Relaxed structures from a DFT study of the etch step (*O)3Si(CF3) + H2O(g) → (*O)3Si(OH) + CHF3(g) (H2O replacing CF3) on α-cristobalite SiO2(101) with 4.9 single silanols per nm²

They can include metastable forms, forms that only their symmetry keeps from distorting, and reference structures, such as a clean host or a free molecule. Many lattices were held, and may come from another functional. Learned potentials proposed many of the starting structures, and made any amorphous part.

A slab (1 C, 3 F, 15 H, 63 O and 32 Si atoms), relaxed in r2SCAN+rVV10 with the first 40 atoms held:
114
Lattice="12.8567 0 0 -2.0524 12.6918 0 0 0 22.5" pbc="T T F"
H 7.08 2.814 6
H 3.353 5.987 6
H -0.375 9.16 6
H 8.755 12.333 6
H 1.73 0.184 6.474
H 10.859 3.357 6.474
H 7.132 6.53 6.474
H 3.405 9.703 6.474
O 5.86 1.102 7.332
O 2.133 4.275 7.332
O 11.262 7.448 7.332
O 7.535 10.621 7.332
Si 6.589 2.542 7.355
Si 2.862 5.715 7.355
Si -0.866 8.888 7.355
Si 8.264 12.061 7.355
Si 2.254 0.295 7.843
O 9.267 0.518 7.774
Si 11.383 3.467 7.843
O 5.539 3.691 7.774
Si 7.656 6.64 7.843
O 1.812 6.864 7.774
Si 3.929 9.813 7.843
O 10.941 10.037 7.774
O 0 2.816 7.898
O 9.129 5.989 7.898
O 5.402 9.162 7.898
O 1.675 12.335 7.898
Si 5.232 0.017 8.345
O 2.383 1.84 8.29
Si 1.505 3.19 8.345
O 11.512 5.013 8.29
Si 10.634 6.363 8.345
O 7.785 8.186 8.29
Si 6.907 9.536 8.345
O 4.058 11.358 8.29
O 7.806 2.577 8.414
O 4.078 5.75 8.414
O 0.351 8.923 8.414
O 9.481 12.096 8.414
Si 9.11 1.723 8.845
O 10.41 2.679 8.865
Si 5.377 4.89 8.855
O 6.68 5.847 8.865
Si 1.649 8.065 8.857
O 2.954 9.02 8.866
Si 10.776 11.237 8.851
O -0.772 12.188 8.867
O 5.272 0.629 9.84
O 1.542 3.836 9.82
O 10.675 7.012 9.818
O 6.895 10.168 9.834
O 8.941 1.149 10.345
O 5.19 4.293 10.345
O 10.53 10.67 10.342
O 1.451 7.505 10.361
O 0.142 2.123 11.222
O 9.196 5.347 11.197
O 1.772 11.63 11.237
Si 4.594 0.36 11.276
Si 0.89 3.561 11.264
Si 10 6.753 11.254
O 5.508 8.484 11.303
Si 6.287 9.9 11.304
O 3.572 1.562 11.612
O -0.155 4.741 11.609
O 8.99 7.96 11.597
O 5.266 11.098 11.706
Si 9.456 1.393 11.861
Si 5.68 4.486 11.88
Si 1.936 7.671 11.901
Si 11.06 10.838 11.863
O -0.327 10.19 11.985
O 10.911 0.755 12.118
O 7.163 3.884 12.101
O 3.41 7.054 12.099
O 9.576 2.956 12.233
Si 8.698 4.309 12.344
O 5.784 6.046 12.262
O 2.039 9.227 12.336
O -1.639 12.396 12.271
O 5.746 0.372 12.427
Si 12.466 1.1 12.37
O 2.059 3.592 12.382
O 11.157 6.742 12.384
Si 4.95 7.423 12.408
O 7.474 9.948 12.393
Si 1.186 10.597 12.35
Si 3.359 2.7 12.75
Si -0.386 5.871 12.75
Si 5.086 12.314 12.749
O 8.382 0.637 12.81
O 4.651 3.67 12.83
O 0.891 6.859 12.836
Si 8.774 9.063 12.767
O 10.049 10.055 12.85
O -0.167 1.799 13.825
O 8.908 5.009 13.802
O 1.261 11.341 13.799
O 5.086 8.038 13.895
H 0.737 1.76 14.172
O 2.991 1.982 14.165
H 9.806 4.956 14.162
O -0.75 5.155 14.166
H 5.968 8.211 14.247
O 8.438 8.33 14.175
H 3.317 1.083 14.298
H -0.385 4.276 14.327
H 8.713 7.41 14.279
H 1.959 11.04 14.392
C 4.934 11.645 14.537
F 3.901 10.753 14.682
F 6.04 11.001 14.959
F 4.69 12.642 15.418

A slab (1 C, 3 F, 15 H, 63 O and 32 Si atoms), relaxed in r2SCAN+rVV10 with the first 40 atoms held:
114
Lattice="12.8567 0 0 -2.0524 12.6918 0 0 0 25" pbc="T T F"
H 7.08 2.814 6
H 3.353 5.987 6
H -0.375 9.16 6
H 8.755 12.333 6
H 1.73 0.184 6.474
H 10.859 3.357 6.474
H 7.132 6.53 6.474
H 3.405 9.703 6.474
O 5.86 1.102 7.332
O 2.133 4.275 7.332
O 11.262 7.448 7.332
O 7.535 10.621 7.332
Si 6.589 2.542 7.355
Si 2.862 5.715 7.355
Si -0.866 8.888 7.355
Si 8.264 12.061 7.355
Si 2.254 0.295 7.843
O 9.267 0.518 7.774
Si 11.383 3.467 7.843
O 5.539 3.691 7.774
Si 7.656 6.64 7.843
O 1.812 6.864 7.774
Si 3.929 9.813 7.843
O 10.941 10.037 7.774
O 0 2.816 7.898
O 9.129 5.989 7.898
O 5.402 9.162 7.898
O 1.675 12.335 7.898
Si 5.232 0.017 8.345
O 2.383 1.84 8.29
Si 1.505 3.19 8.345
O 11.512 5.013 8.29
Si 10.634 6.363 8.345
O 7.785 8.186 8.29
Si 6.907 9.536 8.345
O 4.058 11.358 8.29
O 7.806 2.577 8.414
O 4.078 5.75 8.414
O 0.351 8.923 8.414
O 9.481 12.096 8.414
Si 9.11 1.723 8.846
O 10.41 2.679 8.865
Si 5.377 4.89 8.855
O 6.68 5.847 8.865
Si 1.65 8.065 8.857
O 2.954 9.021 8.866
Si 10.776 11.237 8.851
O -0.772 12.188 8.867
O 5.27 0.628 9.841
O 1.539 3.836 9.82
O 10.673 7.012 9.818
O 6.893 10.168 9.834
O 8.941 1.151 10.347
O 5.19 4.293 10.345
O 10.528 10.67 10.342
O 1.451 7.505 10.36
O 0.141 2.121 11.223
O 9.194 5.344 11.197
O 1.767 11.631 11.241
Si 4.591 0.36 11.277
Si 0.886 3.56 11.264
Si 9.997 6.751 11.254
O 5.504 8.485 11.302
Si 6.283 9.9 11.303
O 3.571 1.563 11.612
O -0.159 4.74 11.61
O 8.984 7.956 11.596
O 5.263 11.099 11.704
Si 9.454 1.393 11.863
Si 5.678 4.487 11.881
Si 1.934 7.67 11.901
Si 11.058 10.837 11.862
O -0.33 10.187 11.984
O 10.909 0.755 12.121
O 7.16 3.884 12.105
O 3.407 7.053 12.102
O 9.573 2.955 12.238
Si 8.696 4.309 12.347
O 5.783 6.048 12.262
O 2.036 9.227 12.337
O -1.642 12.393 12.272
O 5.743 0.371 12.429
Si 12.464 1.098 12.371
O 2.056 3.593 12.381
O 11.154 6.742 12.383
Si 4.947 7.423 12.409
O 7.471 9.948 12.392
Si 1.182 10.596 12.352
Si 3.356 2.702 12.749
Si -0.39 5.872 12.75
Si 5.084 12.313 12.749
O 8.379 0.636 12.811
O 4.647 3.672 12.829
O 0.888 6.859 12.834
Si 8.77 9.061 12.765
O 10.046 10.053 12.848
O -0.166 1.797 13.826
O 8.906 5.012 13.803
O 1.254 11.339 13.801
O 5.084 8.038 13.896
H 0.739 1.759 14.17
O 2.987 1.985 14.164
H 9.803 4.957 14.164
O -0.754 5.158 14.167
H 5.966 8.211 14.248
O 8.433 8.329 14.173
H 3.322 1.091 14.304
H -0.383 4.284 14.334
H 8.71 7.411 14.279
H 1.937 11.025 14.404
C 4.933 11.633 14.534
F 3.9 10.74 14.665
F 6.039 10.986 14.948
F 4.687 12.62 15.426

A slab (1 C, 3 F, 17 H, 64 O and 32 Si atoms), relaxed in r2SCAN+rVV10 with the first 40 atoms held:
117
Lattice="12.8567 0 0 -2.0524 12.6918 0 0 0 25" pbc="T T F"
H 7.08 2.814 6
H 3.353 5.987 6
H -0.375 9.16 6
H 8.755 12.333 6
H 1.73 0.184 6.474
H 10.859 3.357 6.474
H 7.132 6.53 6.474
H 3.405 9.703 6.474
O 5.86 1.102 7.332
O 2.133 4.275 7.332
O 11.262 7.448 7.332
O 7.535 10.621 7.332
Si 6.589 2.542 7.355
Si 2.862 5.715 7.355
Si -0.866 8.888 7.355
Si 8.264 12.061 7.355
Si 2.254 0.295 7.843
O 9.267 0.518 7.774
Si 11.383 3.467 7.843
O 5.539 3.691 7.774
Si 7.656 6.64 7.843
O 1.812 6.864 7.774
Si 3.929 9.813 7.843
O 10.941 10.037 7.774
O 0 2.816 7.898
O 9.129 5.989 7.898
O 5.402 9.162 7.898
O 1.675 12.335 7.898
Si 5.232 0.017 8.345
O 2.383 1.84 8.29
Si 1.505 3.19 8.345
O 11.512 5.013 8.29
Si 10.634 6.363 8.345
O 7.785 8.186 8.29
Si 6.907 9.536 8.345
O 4.058 11.358 8.29
O 7.806 2.577 8.414
O 4.078 5.75 8.414
O 0.351 8.923 8.414
O 9.481 12.096 8.414
Si 5.381 4.894 8.847
Si 9.106 1.718 8.854
O 10.409 2.675 8.866
O 6.681 5.852 8.866
Si 1.652 8.066 8.853
O 2.953 9.021 8.866
Si 10.775 11.236 8.852
O -0.775 12.188 8.868
O 5.24 0.624 9.841
O 1.547 3.819 9.831
O 10.677 6.999 9.824
O 6.889 10.224 9.81
O 8.914 1.139 10.347
O 5.202 4.319 10.345
O 10.532 10.644 10.335
O 1.476 7.479 10.351
O 0.179 2.083 11.238
O 9.296 5.247 11.211
O 5.451 8.545 11.178
O 1.67 11.656 11.24
Si 4.577 0.342 11.283
Si 0.913 3.526 11.283
Si 10.026 6.693 11.262
Si 6.237 9.978 11.263
O -0.133 4.708 11.638
O 8.964 7.858 11.609
O 3.63 1.602 11.657
O 5.24 11.135 11.749
Si 9.442 1.284 11.872
Si 5.715 4.533 11.864
Si 1.947 7.683 11.887
Si 11.048 10.779 11.864
O 10.933 0.697 12.037
O -0.353 10.103 12.014
O 7.184 3.92 12.099
O 3.433 7.091 12.141
O 5.833 6.112 12.222
O 9.532 2.842 12.305
Si 4.983 7.475 12.295
O 2.055 9.245 12.279
O -1.637 12.331 12.282
O 5.702 0.239 12.427
Si 12.471 1.041 12.353
O 2.068 3.562 12.414
Si 8.738 4.242 12.365
O 11.189 6.731 12.386
O 7.435 9.893 12.351
Si 1.149 10.588 12.351
Si 8.727 9.009 12.722
O 8.466 0.436 12.827
Si 3.418 2.749 12.784
O 4.674 3.769 12.831
Si -0.353 5.863 12.756
O 0.922 6.857 12.828
O 10.011 9.985 12.825
Si 5.037 12.26 12.988
O -0.206 1.721 13.825
O 8.95 4.97 13.812
O 5.294 8.19 13.764
O 1.173 11.226 13.838
H 5.082 9.771 13.914
H 6.217 8.066 14.06
O 8.314 8.291 14.136
O 4.975 10.757 14.129
H 0.652 1.584 14.247
H 9.846 4.914 14.174
O -0.707 5.175 14.19
H 1.948 11.701 14.154
O 3.133 2.116 14.252
H 8.701 7.423 14.308
H -0.306 4.318 14.377
C 6.681 0.463 14.718
H 3.861 1.676 14.706
F 6.764 1.8 14.671
H 5.091 10.915 15.077
F 5.367 0.205 15.151
F 7.444 0.069 15.795

A slab (1 C, 3 F, 17 H, 64 O and 32 Si atoms), relaxed in r2SCAN+rVV10 with the first 40 atoms held:
117
Lattice="12.8567 0 0 -2.0524 12.6918 0 0 0 25" pbc="T T F"
H 7.08 2.814 6
H 3.353 5.987 6
H -0.375 9.16 6
H 8.755 12.333 6
H 1.73 0.184 6.474
H 10.859 3.357 6.474
H 7.132 6.53 6.474
H 3.405 9.703 6.474
O 5.86 1.102 7.332
O 2.133 4.275 7.332
O 11.262 7.448 7.332
O 7.535 10.621 7.332
Si 6.589 2.542 7.355
Si 2.862 5.715 7.355
Si -0.866 8.888 7.355
Si 8.264 12.061 7.355
Si 2.254 0.295 7.843
O 9.267 0.518 7.774
Si 11.383 3.467 7.843
O 5.539 3.691 7.774
Si 7.656 6.64 7.843
O 1.812 6.864 7.774
Si 3.929 9.813 7.843
O 10.941 10.037 7.774
O 0 2.816 7.898
O 9.129 5.989 7.898
O 5.402 9.162 7.898
O 1.675 12.335 7.898
Si 5.232 0.017 8.345
O 2.383 1.84 8.29
Si 1.505 3.19 8.345
O 11.512 5.013 8.29
Si 10.634 6.363 8.345
O 7.785 8.186 8.29
Si 6.907 9.536 8.345
O 4.058 11.358 8.29
O 7.806 2.577 8.414
O 4.078 5.75 8.414
O 0.351 8.923 8.414
O 9.481 12.096 8.414
Si 9.107 1.72 8.853
O 10.409 2.676 8.866
Si 5.379 4.894 8.854
O 6.682 5.849 8.865
Si 1.651 8.065 8.853
O 2.953 9.021 8.865
Si 10.779 11.237 8.853
O -0.774 12.192 8.866
O 5.23 0.643 9.836
O 1.522 3.833 9.822
O 10.657 7.007 9.822
O 6.935 10.182 9.82
O 1.458 7.482 10.348
O 10.567 10.66 10.347
O 8.919 1.149 10.354
O 5.193 4.33 10.358
O 0.068 2.162 11.237
O 9.194 5.339 11.225
O 5.446 8.521 11.207
Si 6.244 9.931 11.249
Si 4.564 0.416 11.288
Si 0.843 3.586 11.26
Si 9.975 6.76 11.258
O 1.707 11.702 11.283
O 3.578 1.646 11.638
O -0.183 4.791 11.585
O 8.951 7.965 11.583
O 5.228 11.143 11.574
Si 9.387 1.362 11.891
Si 5.661 4.554 11.894
Si 1.92 7.699 11.887
Si 11.038 10.86 11.885
O 3.395 7.096 12.142
O -0.354 10.229 12.117
O 10.858 0.757 12.151
O 7.129 3.94 12.155
O 9.498 2.927 12.272
O 5.782 6.122 12.267
O 2.034 9.266 12.255
O -1.687 12.425 12.261
O 5.734 0.41 12.41
Si 12.41 1.123 12.381
O 2 3.623 12.387
Si 8.678 4.313 12.379
O 11.13 6.782 12.391
Si 4.939 7.494 12.364
O 7.39 9.941 12.391
Si 1.181 10.633 12.393
Si -0.406 5.912 12.737
Si 8.714 9.078 12.74
Si 5.018 12.253 12.735
O 8.33 0.571 12.828
Si 3.331 2.786 12.768
O 4.601 3.785 12.842
O 0.868 6.904 12.828
O 9.979 10.082 12.832
O -0.205 1.808 13.84
O 8.922 5.016 13.831
O 5.171 8.219 13.81
O 1.333 11.266 13.879
O 8.361 8.342 14.15
H 0.701 1.752 14.181
O 2.955 2.133 14.206
H 9.832 4.974 14.162
O -0.761 5.185 14.152
H 6.076 8.163 14.154
H 4.968 10.561 14.2
H 2.223 11.355 14.24
O 4.754 11.503 14.162
H -0.364 4.322 14.323
H 8.72 7.458 14.294
H 3.558 1.509 14.624
F 6.33 1.818 15.021
F 4.817 0.478 15.82
C 6.038 1.029 16.061
H 6.78 0.239 16.177
F 5.931 1.783 17.154

A slab (1 C, 3 F, 17 H, 64 O and 32 Si atoms), relaxed in r2SCAN+rVV10 with the first 40 atoms held:
117
Lattice="12.8567 0 0 -2.0524 12.6918 0 0 0 25" pbc="T T F"
H 7.08 2.814 6
H 3.353 5.987 6
H -0.375 9.16 6
H 8.755 12.333 6
H 1.73 0.184 6.474
H 10.859 3.357 6.474
H 7.132 6.53 6.474
H 3.405 9.703 6.474
O 5.86 1.102 7.332
O 2.133 4.275 7.332
O 11.262 7.448 7.332
O 7.535 10.621 7.332
Si 6.589 2.542 7.355
Si 2.862 5.715 7.355
Si -0.866 8.888 7.355
Si 8.264 12.061 7.355
Si 2.254 0.295 7.843
O 9.267 0.518 7.774
Si 11.383 3.467 7.843
O 5.539 3.691 7.774
Si 7.656 6.64 7.843
O 1.812 6.864 7.774
Si 3.929 9.813 7.843
O 10.941 10.037 7.774
O 0 2.816 7.898
O 9.129 5.989 7.898
O 5.402 9.162 7.898
O 1.675 12.335 7.898
Si 5.232 0.017 8.345
O 2.383 1.84 8.29
Si 1.505 3.19 8.345
O 11.512 5.013 8.29
Si 10.634 6.363 8.345
O 7.785 8.186 8.29
Si 6.907 9.536 8.345
O 4.058 11.358 8.29
O 7.806 2.577 8.414
O 4.078 5.75 8.414
O 0.351 8.923 8.414
O 9.481 12.096 8.414
Si 9.108 1.723 8.844
Si 5.371 4.89 8.847
O 10.41 2.676 8.867
O 6.681 5.839 8.869
Si 1.652 8.066 8.855
O 2.955 9.023 8.865
Si 10.777 11.237 8.853
O -0.772 12.188 8.867
O 5.299 0.639 9.834
O 1.531 3.825 9.829
O 10.687 6.984 9.832
O 6.912 10.175 9.831
O 8.919 1.14 10.337
O 5.114 4.292 10.327
O 10.544 10.665 10.345
O 1.48 7.51 10.362
O 1.803 11.622 11.201
Si 4.63 0.345 11.266
O 0.202 2.124 11.305
Si 0.941 3.565 11.308
O 9.29 5.31 11.285
Si 10.076 6.722 11.299
O 5.62 8.416 11.279
Si 6.34 9.86 11.304
O 3.607 1.537 11.617
O 9.051 7.921 11.642
O -0.088 4.744 11.692
O 5.276 11.014 11.734
Si 9.474 1.346 11.843
Si 5.712 4.436 11.82
O 7.187 3.787 11.873
Si 2.01 7.685 11.886
Si 11.101 10.825 11.858
O 10.935 0.699 12.02
O -0.283 10.174 11.955
O 3.485 7.059 12.058
O 9.578 2.894 12.27
Si 8.676 4.24 12.329
O 5.838 5.978 12.265
O 2.115 9.246 12.315
Si 1.227 10.592 12.319
O -1.602 12.379 12.275
O 5.788 0.336 12.413
Si 12.465 1.064 12.383
O 2.158 3.593 12.379
O 11.242 6.73 12.414
Si 5.031 7.376 12.387
O 7.534 9.935 12.384
Si 5.114 12.258 12.741
O 8.426 0.559 12.802
Si 3.424 2.67 12.761
O 4.755 3.606 12.847
Si -0.278 5.901 12.821
O 0.987 6.902 12.849
Si 8.828 9.049 12.782
O 10.107 10.035 12.858
O 8.706 4.912 13.805
O 1.297 11.361 13.759
O 12.525 1.692 13.877
O 5.175 8.004 13.869
H 3.255 0.993 14.218
O 3.138 1.952 14.189
H 6.062 8.143 14.224
O 8.461 8.351 14.202
H 0.533 1.87 14.264
O -0.401 5.285 14.308
H 8.146 4.411 14.436
H 8.831 7.478 14.379
H 1.941 11.024 14.392
H 6.068 3.206 14.52
H 11.763 4.638 14.47
C 4.969 11.652 14.553
F 3.926 10.803 14.776
O 6.896 3.232 15.02
F 6.072 11.02 14.985
H 7.083 2.315 15.25
F 6.819 0.022 15.393

A slab (1 C, 3 F, 17 H, 64 O and 32 Si atoms), relaxed in r2SCAN+rVV10 with the first 40 atoms held:
117
Lattice="12.8567 0 0 -2.0524 12.6918 0 0 0 25" pbc="T T F"
H 7.08 2.814 6
H 3.353 5.987 6
H -0.375 9.16 6
H 8.755 12.333 6
H 1.73 0.184 6.474
H 10.859 3.357 6.474
H 7.132 6.53 6.474
H 3.405 9.703 6.474
O 5.86 1.102 7.332
O 2.133 4.275 7.332
O 11.262 7.448 7.332
O 7.535 10.621 7.332
Si 6.589 2.542 7.355
Si 2.862 5.715 7.355
Si -0.866 8.888 7.355
Si 8.264 12.061 7.355
Si 2.254 0.295 7.843
O 9.267 0.518 7.774
Si 11.383 3.467 7.843
O 5.539 3.691 7.774
Si 7.656 6.64 7.843
O 1.812 6.864 7.774
Si 3.929 9.813 7.843
O 10.941 10.037 7.774
O 0 2.816 7.898
O 9.129 5.989 7.898
O 5.402 9.162 7.898
O 1.675 12.335 7.898
Si 5.232 0.017 8.345
O 2.383 1.84 8.29
Si 1.505 3.19 8.345
O 11.512 5.013 8.29
Si 10.634 6.363 8.345
O 7.785 8.186 8.29
Si 6.907 9.536 8.345
O 4.058 11.358 8.29
O 7.806 2.577 8.414
O 4.078 5.75 8.414
O 0.351 8.923 8.414
O 9.481 12.096 8.414
Si 9.111 1.722 8.845
Si 10.775 11.236 8.849
O 10.409 2.681 8.866
Si 5.379 4.892 8.852
O 6.68 5.849 8.865
Si 1.65 8.064 8.855
O 2.953 9.021 8.866
O -0.772 12.186 8.868
O 1.533 3.849 9.812
O 10.676 7.019 9.815
O 6.905 10.182 9.827
O 5.24 0.617 9.853
O 8.957 1.142 10.348
O 5.211 4.292 10.345
O 1.458 7.482 10.35
O 10.514 10.658 10.332
O 0.163 2.129 11.234
O 9.207 5.36 11.205
Si 4.595 0.4 11.32
Si 0.894 3.575 11.262
Si 10.01 6.767 11.256
O 5.502 8.52 11.296
Si 6.297 9.924 11.295
O 1.783 11.669 11.356
O -0.163 4.746 11.611
O 8.994 7.968 11.603
O 3.604 1.624 11.666
O 5.285 11.133 11.689
Si 11.078 10.823 11.84
Si 9.495 1.394 11.855
Si 5.714 4.518 11.868
Si 1.956 7.662 11.883
O -0.318 10.152 11.921
O 10.945 0.756 12.121
O 7.185 3.895 12.126
O 3.432 7.04 12.08
O 9.605 2.961 12.208
O 5.835 6.085 12.219
O -1.606 12.38 12.234
Si 8.729 4.311 12.346
O 2.069 9.222 12.289
O 5.791 0.428 12.435
Si 12.508 1.085 12.372
O 2.072 3.635 12.361
O 11.169 6.76 12.383
Si 4.964 7.438 12.389
O 7.486 9.969 12.382
Si 1.171 10.563 12.382
Si -0.375 5.886 12.745
Si 5.117 12.344 12.734
O 8.423 0.653 12.824
Si 3.375 2.779 12.792
O 0.914 6.858 12.828
Si 8.782 9.082 12.762
O 10.067 10.06 12.846
O 4.686 3.743 12.852
O -0.108 1.749 13.836
O 8.951 4.979 13.816
O 5.096 8.034 13.885
O 1.098 11.151 13.886
H 0.784 1.673 14.207
O 3.034 2.16 14.238
H 9.86 4.948 14.152
O -0.751 5.189 14.169
H 5.979 8.215 14.231
O 8.422 8.368 14.175
H 8.768 7.483 14.335
H -0.299 4.369 14.4
H 1.887 11.111 14.433
C 4.978 11.621 14.508
F 3.867 10.851 14.678
H 3.798 2.087 14.859
F 6.027 10.86 14.857
H 5.742 2.959 14.973
F 4.892 12.606 15.458
H 5.925 1.583 15.626
O 5.326 2.338 15.582

A slab (1 C, 3 F, 17 H, 64 O and 32 Si atoms), relaxed in r2SCAN+rVV10 with the first 40 atoms held:
117
Lattice="12.8567 0 0 -2.0524 12.6918 0 0 0 25" pbc="T T F"
H 7.08 2.814 6
H 3.353 5.987 6
H -0.375 9.16 6
H 8.755 12.333 6
H 1.73 0.184 6.474
H 10.859 3.357 6.474
H 7.132 6.53 6.474
H 3.405 9.703 6.474
O 5.86 1.102 7.332
O 2.133 4.275 7.332
O 11.262 7.448 7.332
O 7.535 10.621 7.332
Si 6.589 2.542 7.355
Si 2.862 5.715 7.355
Si -0.866 8.888 7.355
Si 8.264 12.061 7.355
Si 2.254 0.295 7.843
O 9.267 0.518 7.774
Si 11.383 3.467 7.843
O 5.539 3.691 7.774
Si 7.656 6.64 7.843
O 1.812 6.864 7.774
Si 3.929 9.813 7.843
O 10.941 10.037 7.774
O 0 2.816 7.898
O 9.129 5.989 7.898
O 5.402 9.162 7.898
O 1.675 12.335 7.898
Si 5.232 0.017 8.345
O 2.383 1.84 8.29
Si 1.505 3.19 8.345
O 11.512 5.013 8.29
Si 10.634 6.363 8.345
O 7.785 8.186 8.29
Si 6.907 9.536 8.345
O 4.058 11.358 8.29
O 7.806 2.577 8.414
O 4.078 5.75 8.414
O 0.351 8.923 8.414
O 9.481 12.096 8.414
Si 9.108 1.722 8.844
Si 5.373 4.893 8.841
O 10.41 2.676 8.868
O 6.682 5.841 8.869
Si 1.652 8.064 8.854
O 2.953 9.024 8.865
Si 10.776 11.235 8.851
O -0.773 12.188 8.868
O 5.252 0.631 9.847
O 1.536 3.835 9.822
O 10.699 6.992 9.829
O 6.926 10.187 9.825
O 8.924 1.142 10.341
O 5.135 4.291 10.322
O 1.489 7.476 10.348
O 10.533 10.647 10.333
Si 4.657 0.352 11.321
O 0.277 2.103 11.315
Si 0.976 3.562 11.308
O 9.349 5.299 11.29
Si 10.114 6.721 11.304
O 5.633 8.439 11.269
Si 6.368 9.874 11.302
O 1.861 11.617 11.32
O 3.638 1.531 11.74
O -0.084 4.71 11.706
O 9.072 7.899 11.661
O 5.315 11.029 11.745
Si 9.523 1.339 11.831
O 7.239 3.791 11.844
Si 5.774 4.463 11.792
Si -1.719 10.786 11.83
Si 2.047 7.648 11.863
O -0.252 10.119 11.869
O 10.99 0.696 11.963
O 3.527 7.018 12.015
O 5.916 6.008 12.216
O -1.553 12.339 12.243
O 9.626 2.883 12.271
O 2.216 3.64 12.35
Si 8.726 4.229 12.324
O 2.158 9.205 12.276
O 5.871 0.386 12.41
Si 12.522 1.023 12.359
O 11.292 6.737 12.407
Si 5.06 7.376 12.359
O 7.571 9.934 12.373
Si 1.232 10.527 12.352
O 8.507 0.546 12.82
Si 3.48 2.743 12.794
O 4.824 3.661 12.846
Si -0.245 5.885 12.821
O 1.04 6.858 12.841
Si 8.857 9.044 12.785
Si 5.172 12.275 12.751
O 10.152 10.011 12.852
O 8.738 4.888 13.805
O 1.13 11.131 13.846
O 12.58 1.618 13.869
O 5.179 7.98 13.854
H 6.062 8.143 14.212
O 8.479 8.371 14.214
H 0.561 1.528 14.335
O 3.235 2.096 14.265
O -0.375 5.279 14.313
H 6.183 3.107 14.351
H 8.188 4.372 14.432
H 8.869 7.514 14.417
H 1.919 11.147 14.395
H 11.834 4.582 14.454
C 4.99 11.663 14.557
F 3.88 10.895 14.757
H 3.259 2.687 15.023
O 6.919 3.155 14.978
F 6.037 10.937 14.983
H 7.142 2.238 15.176
F 6.921 0.027 15.42

A slab (1 C, 3 F, 17 H, 64 O and 32 Si atoms), relaxed in r2SCAN+rVV10 with the first 40 atoms held:
117
Lattice="12.8567 0 0 -2.0524 12.6918 0 0 0 25" pbc="T T F"
H 7.08 2.814 6
H 3.353 5.987 6
H -0.375 9.16 6
H 8.755 12.333 6
H 1.73 0.184 6.474
H 10.859 3.357 6.474
H 7.132 6.53 6.474
H 3.405 9.703 6.474
O 5.86 1.102 7.332
O 2.133 4.275 7.332
O 11.262 7.448 7.332
O 7.535 10.621 7.332
Si 6.589 2.542 7.355
Si 2.862 5.715 7.355
Si -0.866 8.888 7.355
Si 8.264 12.061 7.355
Si 2.254 0.295 7.843
O 9.267 0.518 7.774
Si 11.383 3.467 7.843
O 5.539 3.691 7.774
Si 7.656 6.64 7.843
O 1.812 6.864 7.774
Si 3.929 9.813 7.843
O 10.941 10.037 7.774
O 0 2.816 7.898
O 9.129 5.989 7.898
O 5.402 9.162 7.898
O 1.675 12.335 7.898
Si 5.232 0.017 8.345
O 2.383 1.84 8.29
Si 1.505 3.19 8.345
O 11.512 5.013 8.29
Si 10.634 6.363 8.345
O 7.785 8.186 8.29
Si 6.907 9.536 8.345
O 4.058 11.358 8.29
O 7.806 2.577 8.414
O 4.078 5.75 8.414
O 0.351 8.923 8.414
O 9.481 12.096 8.414
Si 9.112 1.724 8.844
Si 1.646 8.062 8.848
O 10.41 2.681 8.864
Si 5.378 4.893 8.856
O 6.68 5.85 8.864
O 2.952 9.016 8.868
Si 10.777 11.236 8.853
O -0.773 12.188 8.866
O 5.262 0.616 9.848
O 1.55 3.841 9.818
O 10.683 7.024 9.812
O 6.884 10.16 9.84
O 8.956 1.154 10.346
O 1.42 7.443 10.323
O 10.536 10.669 10.343
O 5.201 4.321 10.358
O 0.174 2.126 11.23
O 9.194 5.374 11.187
Si 10.006 6.773 11.248
Si 4.609 0.399 11.308
Si 0.905 3.57 11.266
Si 6.294 9.935 11.324
O 1.751 11.697 11.34
O 5.486 8.535 11.368
O 3.617 1.632 11.624
O -0.147 4.748 11.608
O 9.001 7.982 11.59
O 5.299 11.152 11.725
Si 1.93 7.649 11.842
Si 9.487 1.42 11.853
Si 5.699 4.527 11.889
Si 11.09 10.83 11.858
O 3.397 7.001 12.031
O -0.305 10.165 11.962
O 10.938 0.775 12.11
O 7.177 3.915 12.11
O 9.607 2.989 12.201
O 2.08 9.213 12.193
Si 8.717 4.331 12.336
O 5.806 6.092 12.278
O -1.613 12.39 12.262
O 5.781 0.43 12.437
Si 12.497 1.095 12.37
O 2.069 3.627 12.389
O 11.164 6.749 12.378
Si 4.906 7.428 12.403
O 7.494 9.967 12.399
Si 1.209 10.566 12.375
Si -0.379 5.882 12.742
O 8.412 0.696 12.818
Si 3.382 2.76 12.765
O 0.896 6.882 12.833
Si 8.793 9.078 12.77
Si 5.117 12.371 12.769
O 4.665 3.74 12.853
O 10.073 10.063 12.853
O -0.134 1.788 13.828
O 8.934 5.025 13.796
O 4.892 8.007 13.925
O 1.34 11.13 13.88
H 0.765 1.729 14.184
O 3.006 2.065 14.187
H 9.831 4.971 14.156
O -0.721 5.177 14.17
O 8.47 8.337 14.175
H -0.364 4.294 14.325
H 8.714 7.407 14.259
H 5.729 8.277 14.324
H 3.513 1.298 14.478
H 1.63 10.443 14.521
C 5.04 11.73 14.568
F 4.08 10.798 14.775
H 3.104 8.668 14.929
F 6.21 11.159 14.948
H 1.7 8.108 15.197
O 2.231 8.906 15.278
F 6.846 0.048 15.437
